Relaxed surfaces of Ta3Co2Au2 (I4/mmm)

Miller indices refer to the conventional cell with roughly a = 3.1 Å, c = 23.5 Å. A slab's termination, or an adsorbate's site, needn't be the most stable one. Unless it was free, the lattice is the bulk crystal's, which may come from another functional.

A (001) slab with F added as an adsorbate (24 Au, 24 Co, 1 F and 36 Ta atoms, net moment 0.2 μB), relaxed in r2SCAN with the first 48 atoms held:
85
Lattice="8.9736 0 0 0 11.9153 0 0 0 25.208" pbc="T T F"
Au 0 0.005 6.243
Au 2.991 0.005 6.243
Au 5.982 0.005 6.243
Au 0 2.974 6.243
Au 2.991 2.974 6.243
Au 5.982 2.974 6.243
Au 0 5.963 6.243
Au 2.991 5.963 6.243
Au 5.982 5.963 6.243
Au 0 8.931 6.243
Au 2.991 8.931 6.243
Au 5.982 8.931 6.243
Ta 1.496 4.468 8.142
Ta 4.487 4.468 8.142
Ta 7.478 4.468 8.142
Ta 1.496 10.426 8.142
Ta 4.487 10.426 8.142
Ta 7.478 10.426 8.142
Ta 1.496 1.489 8.163
Ta 4.487 1.489 8.163
Ta 7.478 1.489 8.163
Ta 1.496 7.447 8.163
Ta 4.487 7.447 8.163
Ta 7.478 7.447 8.163
Co 0 3.007 9.798
Co 2.991 3.007 9.798
Co 5.982 3.007 9.798
Co 0 5.93 9.797
Co 2.991 5.93 9.797
Co 5.982 5.93 9.797
Co 0 8.964 9.798
Co 2.991 8.964 9.798
Co 5.982 8.964 9.798
Co 0 11.887 9.797
Co 2.991 11.887 9.797
Co 5.982 11.887 9.797
Ta 1.496 1.489 11.354
Ta 4.487 1.489 11.354
Ta 7.478 1.489 11.354
Ta 1.496 4.468 11.354
Ta 4.487 4.468 11.354
Ta 7.478 4.468 11.354
Ta 1.496 7.447 11.354
Ta 4.487 7.447 11.354
Ta 7.478 7.447 11.354
Ta 1.496 10.426 11.354
Ta 4.487 10.426 11.354
Ta 7.478 10.426 11.354
Co 2.994 3.013 12.919
Co 5.983 3.015 12.931
Co 8.971 3.013 12.919
Co 0.002 5.93 12.897
Co 2.99 5.93 12.897
Co 5.982 5.924 12.917
Co 0.001 8.964 12.897
Co 2.99 8.964 12.897
Co 5.983 8.97 12.917
Co 2.994 11.881 12.919
Co 5.983 11.878 12.931
Co 8.971 11.881 12.919
Ta 1.496 1.489 14.546
Ta 4.481 1.489 14.539
Ta 7.484 1.489 14.539
Ta 1.496 7.447 14.512
Ta 4.48 7.447 14.547
Ta 7.485 7.447 14.547
Ta 1.496 4.482 14.571
Ta 4.458 4.512 14.589
Ta 7.507 4.513 14.589
Ta 1.496 10.411 14.571
Ta 4.458 10.381 14.588
Ta 7.507 10.381 14.589
Au 5.983 0 16.44
Au 5.983 2.978 16.44
Au 0.003 0.021 16.474
Au 2.989 0.021 16.474
Au 0.003 2.957 16.474
Au 2.988 2.957 16.474
Au 3.008 5.942 16.491
Au 8.957 5.941 16.491
Au 5.983 5.974 16.495
Au 5.982 8.921 16.495
Au 3.007 8.951 16.491
Au 8.958 8.951 16.491
F 1.492 7.424 17.892

A (001) slab with F added as an adsorbate (24 Au, 24 Co, 1 F and 36 Ta atoms), relaxed in r2SCAN with the first 48 atoms held:
85
Lattice="8.9736 0 0 0 11.9153 0 0 0 25.208" pbc="T T F"
Au 0 0.005 6.243
Au 2.991 0.005 6.243
Au 5.982 0.005 6.243
Au 0 2.974 6.243
Au 2.991 2.974 6.243
Au 5.982 2.974 6.243
Au 0 5.963 6.243
Au 2.991 5.963 6.243
Au 5.982 5.963 6.243
Au 0 8.931 6.243
Au 2.991 8.931 6.243
Au 5.982 8.931 6.243
Ta 1.496 4.468 8.142
Ta 4.487 4.468 8.142
Ta 7.478 4.468 8.142
Ta 1.496 10.426 8.142
Ta 4.487 10.426 8.142
Ta 7.478 10.426 8.142
Ta 1.496 1.489 8.163
Ta 4.487 1.489 8.163
Ta 7.478 1.489 8.163
Ta 1.496 7.447 8.163
Ta 4.487 7.447 8.163
Ta 7.478 7.447 8.163
Co 0 3.007 9.798
Co 2.991 3.007 9.798
Co 5.982 3.007 9.798
Co 0 5.93 9.797
Co 2.991 5.93 9.797
Co 5.982 5.93 9.797
Co 0 8.964 9.798
Co 2.991 8.964 9.798
Co 5.982 8.964 9.798
Co 0 11.887 9.797
Co 2.991 11.887 9.797
Co 5.982 11.887 9.797
Ta 1.496 1.489 11.354
Ta 4.487 1.489 11.354
Ta 7.478 1.489 11.354
Ta 1.496 4.468 11.354
Ta 4.487 4.468 11.354
Ta 7.478 4.468 11.354
Ta 1.496 7.447 11.354
Ta 4.487 7.447 11.354
Ta 7.478 7.447 11.354
Ta 1.496 10.426 11.354
Ta 4.487 10.426 11.354
Ta 7.478 10.426 11.354
Co 0.001 3.011 12.898
Co 2.99 3.011 12.898
Co 5.982 3.004 12.914
Co 0.002 5.925 12.898
Co 2.99 5.925 12.898
Co 5.982 5.932 12.914
Co 2.995 8.963 12.919
Co 5.982 8.961 12.927
Co 8.97 8.963 12.919
Co 2.995 11.889 12.919
Co 5.982 11.891 12.927
Co 8.97 11.889 12.919
Ta 1.496 1.505 14.546
Ta 1.496 4.468 14.541
Ta 1.496 7.431 14.545
Ta 4.462 1.529 14.567
Ta 7.502 1.528 14.566
Ta 4.478 4.468 14.569
Ta 7.487 4.468 14.569
Ta 4.462 7.408 14.567
Ta 7.503 7.408 14.567
Ta 1.496 10.426 14.567
Ta 4.486 10.426 14.568
Ta 7.479 10.426 14.567
Au 5.982 0.011 16.451
Au 3.008 2.949 16.488
Au 8.957 2.95 16.488
Au 5.983 2.987 16.493
Au 5.983 5.949 16.494
Au 3.009 5.989 16.488
Au 8.956 5.988 16.487
Au 0.004 8.95 16.475
Au 5.983 8.926 16.451
Au 2.987 8.951 16.475
Au 0.004 11.902 16.474
Au 2.987 11.902 16.475
F 1.514 4.496 17.878

A (001) slab (24 Au, 24 Co and 36 Ta atoms), relaxed in r2SCAN with the first 48 atoms held:
84
Lattice="8.9736 0 0 0 11.9153 0 0 0 25.208" pbc="T T F"
Au 0 0.005 6.243
Au 2.991 0.005 6.243
Au 5.982 0.005 6.243
Au 0 2.974 6.243
Au 2.991 2.974 6.243
Au 5.982 2.974 6.243
Au 0 5.963 6.243
Au 2.991 5.963 6.243
Au 5.982 5.963 6.243
Au 0 8.931 6.243
Au 2.991 8.931 6.243
Au 5.982 8.931 6.243
Ta 1.496 4.468 8.142
Ta 4.487 4.468 8.142
Ta 7.478 4.468 8.142
Ta 1.496 10.426 8.142
Ta 4.487 10.426 8.142
Ta 7.478 10.426 8.142
Ta 1.496 1.489 8.163
Ta 4.487 1.489 8.163
Ta 7.478 1.489 8.163
Ta 1.496 7.447 8.163
Ta 4.487 7.447 8.163
Ta 7.478 7.447 8.163
Co 0 3.007 9.797
Co 2.991 3.007 9.797
Co 5.982 3.007 9.797
Co 0 5.93 9.797
Co 2.991 5.93 9.797
Co 5.982 5.93 9.797
Co 0 8.964 9.797
Co 2.991 8.964 9.797
Co 5.982 8.964 9.797
Co 0 11.888 9.797
Co 2.991 11.888 9.797
Co 5.982 11.888 9.797
Ta 1.496 1.489 11.354
Ta 4.487 1.489 11.354
Ta 7.478 1.489 11.354
Ta 1.496 4.468 11.354
Ta 4.487 4.468 11.354
Ta 7.478 4.468 11.354
Ta 1.496 7.447 11.354
Ta 4.487 7.447 11.354
Ta 7.478 7.447 11.354
Ta 1.496 10.426 11.354
Ta 4.487 10.426 11.354
Ta 7.478 10.426 11.354
Co 0 3.009 12.915
Co 2.991 3.009 12.915
Co 5.982 3.008 12.914
Co 0 5.927 12.915
Co 2.991 5.927 12.915
Co 5.982 5.927 12.914
Co 0 8.967 12.915
Co 2.991 8.967 12.915
Co 5.982 8.967 12.914
Co 0 11.885 12.915
Co 2.991 11.885 12.915
Co 5.982 11.886 12.914
Ta 1.496 1.489 14.549
Ta 4.487 1.489 14.55
Ta 7.478 1.489 14.55
Ta 1.496 7.447 14.549
Ta 4.488 7.447 14.548
Ta 7.477 7.447 14.548
Ta 1.496 4.468 14.574
Ta 4.486 4.468 14.573
Ta 7.479 4.468 14.573
Ta 1.496 10.426 14.574
Ta 4.486 10.427 14.573
Ta 7.479 10.427 14.573
Au 0.001 0.006 16.474
Au 2.99 0.006 16.474
Au 5.982 0.004 16.471
Au 0.001 2.973 16.474
Au 2.99 2.973 16.474
Au 5.982 2.975 16.471
Au 0 5.963 16.471
Au 2.992 5.963 16.471
Au 5.982 5.962 16.472
Au 0 8.931 16.471
Au 2.992 8.931 16.471
Au 5.982 8.932 16.472
